Relaxed surfaces of ZrPd5Te (P4/mmm)

Miller indices refer to the conventional cell with roughly a = 4.1 Å, c = 7.3 Å. A slab's termination, or an adsorbate's site, needn't be the most stable one. Unless it was free, the lattice is the bulk crystal's, which may come from another functional.

A (001) slab (20 Pd, 4 Te and 4 Zr atoms), relaxed in RPBE:
28
Lattice="5.8353 0 0 0 5.8353 0 0 0 30.4455" pbc="T T F"
Te 2.918 0 7.809
Pd 1.433 1.485 9.482
Pd 4.403 1.485 9.482
Pd 1.433 4.35 9.482
Pd 4.403 4.35 9.482
Zr 0 0 11.347
Zr 2.918 2.918 11.347
Pd 0 2.918 11.436
Pd 2.918 0 11.455
Pd 1.47 1.448 13.398
Pd 4.366 1.448 13.398
Pd 1.47 4.387 13.398
Pd 4.366 4.387 13.398
Te 0 2.918 15.161
Te 2.918 0 15.284
Pd 1.448 1.47 17.048
Pd 4.387 1.47 17.048
Pd 1.448 4.366 17.048
Pd 4.387 4.366 17.048
Pd 2.918 0 19.01
Pd 0 2.918 18.991
Zr 0 0 19.099
Zr 2.918 2.918 19.099
Pd 1.485 1.433 20.963
Pd 4.35 1.433 20.963
Pd 1.485 4.403 20.963
Pd 4.35 4.403 20.963
Te 0 2.918 22.637

A (001) slab with H added as an adsorbate (1 H, 40 Pd, 8 Te and 8 Zr atoms), relaxed in RPBE with the first 30 atoms held:
57
Lattice="5.8353 5.8353 0 -5.8353 5.8353 0 0 0 30.4455" pbc="T T F"
Te -2.918 5.835 6.559
Te 2.918 5.835 6.559
Pd -1.433 1.485 8.232
Pd 1.433 1.485 8.232
Pd -1.433 4.35 8.232
Pd 1.433 4.35 8.232
Pd -1.433 7.32 8.232
Pd 1.433 7.32 8.232
Pd -1.433 10.186 8.232
Pd 1.433 10.186 8.232
Zr 0 0 10.097
Zr -2.918 2.918 10.097
Zr 2.918 2.918 10.097
Zr 0 5.835 10.097
Pd 0 2.918 10.186
Pd -2.918 5.835 10.205
Pd 2.918 5.835 10.205
Pd 0 8.753 10.186
Pd -4.366 4.387 12.148
Pd -1.47 4.387 12.148
Pd 1.47 4.387 12.148
Pd 4.366 4.387 12.148
Pd -4.366 7.283 12.148
Pd -1.47 7.283 12.148
Pd 1.47 7.283 12.148
Pd 4.366 7.283 12.148
Te 0 2.918 13.911
Te 0 8.753 13.911
Te -2.918 5.835 14.034
Te 2.918 5.835 14.034
Pd -1.451 1.466 15.823
Pd 1.447 1.471 15.805
Pd -1.447 4.365 15.805
Pd 1.451 4.369 15.822
Pd -1.447 7.306 15.805
Pd 1.451 7.302 15.822
Pd -1.451 10.204 15.823
Pd 1.447 10.2 15.805
Zr -2.918 2.944 17.842
Pd 0 2.918 17.755
Zr -5.809 5.835 17.842
Pd -2.918 5.835 17.771
Zr -0.027 5.835 17.842
Pd 2.918 5.835 17.771
Zr -2.918 8.726 17.842
Pd 0 8.753 17.755
Pd -4.354 4.399 19.723
Pd -1.481 4.399 19.723
Pd 1.485 4.403 19.73
Pd 4.349 4.403 19.73
Pd -4.354 7.272 19.723
Pd -1.481 7.272 19.723
Pd 1.485 7.268 19.73
Pd 4.349 7.267 19.73
H 2.92 5.835 19.896
Te 0 2.918 21.414
Te 0 8.753 21.414

A (001) slab with S added as an adsorbate (40 Pd, 1 S, 8 Te and 8 Zr atoms), relaxed in RPBE with the first 30 atoms held:
57
Lattice="5.8353 5.8353 0 -5.8353 5.8353 0 0 0 30.4455" pbc="T T F"
Te -2.918 5.835 6.559
Te 2.918 5.835 6.559
Pd -1.433 1.485 8.232
Pd 1.433 1.485 8.232
Pd -1.433 4.35 8.232
Pd 1.433 4.35 8.232
Pd -1.433 7.32 8.232
Pd 1.433 7.32 8.232
Pd -1.433 10.186 8.232
Pd 1.433 10.186 8.232
Zr 0 0 10.097
Zr -2.918 2.918 10.097
Zr 2.918 2.918 10.097
Zr 0 5.835 10.097
Pd 0 2.918 10.186
Pd -2.918 5.835 10.205
Pd 2.918 5.835 10.205
Pd 0 8.753 10.186
Pd -4.366 4.387 12.148
Pd -1.47 4.387 12.148
Pd 1.47 4.387 12.148
Pd 4.366 4.387 12.148
Pd -4.366 7.283 12.148
Pd -1.47 7.283 12.148
Pd 1.47 7.283 12.148
Pd 4.366 7.283 12.148
Te 0 2.918 13.911
Te 0 8.753 13.911
Te -2.918 5.835 14.034
Te 2.918 5.835 14.034
Pd -1.447 1.471 15.809
Pd 1.449 1.469 15.835
Pd -1.449 4.367 15.835
Pd 1.447 4.364 15.809
Pd -1.449 7.304 15.835
Pd 1.447 7.306 15.809
Pd -1.447 10.199 15.809
Pd 1.449 10.202 15.835
Pd 0 2.918 17.788
Zr 2.918 2.954 17.833
Pd -2.918 5.835 17.754
Zr 0.037 5.835 17.833
Pd 2.918 5.835 17.777
Zr 5.798 5.835 17.833
Zr 2.918 8.716 17.833
Pd 0 8.753 17.788
Pd 1.484 4.402 19.731
Pd 4.351 4.402 19.731
Pd 1.484 7.269 19.731
Pd 4.351 7.269 19.731
Pd -4.353 4.4 19.76
Pd -1.482 4.4 19.76
Pd -4.353 7.27 19.76
Pd -1.482 7.27 19.76
S -2.918 5.835 21.099
Te 0 2.918 21.435
Te 0 8.753 21.435
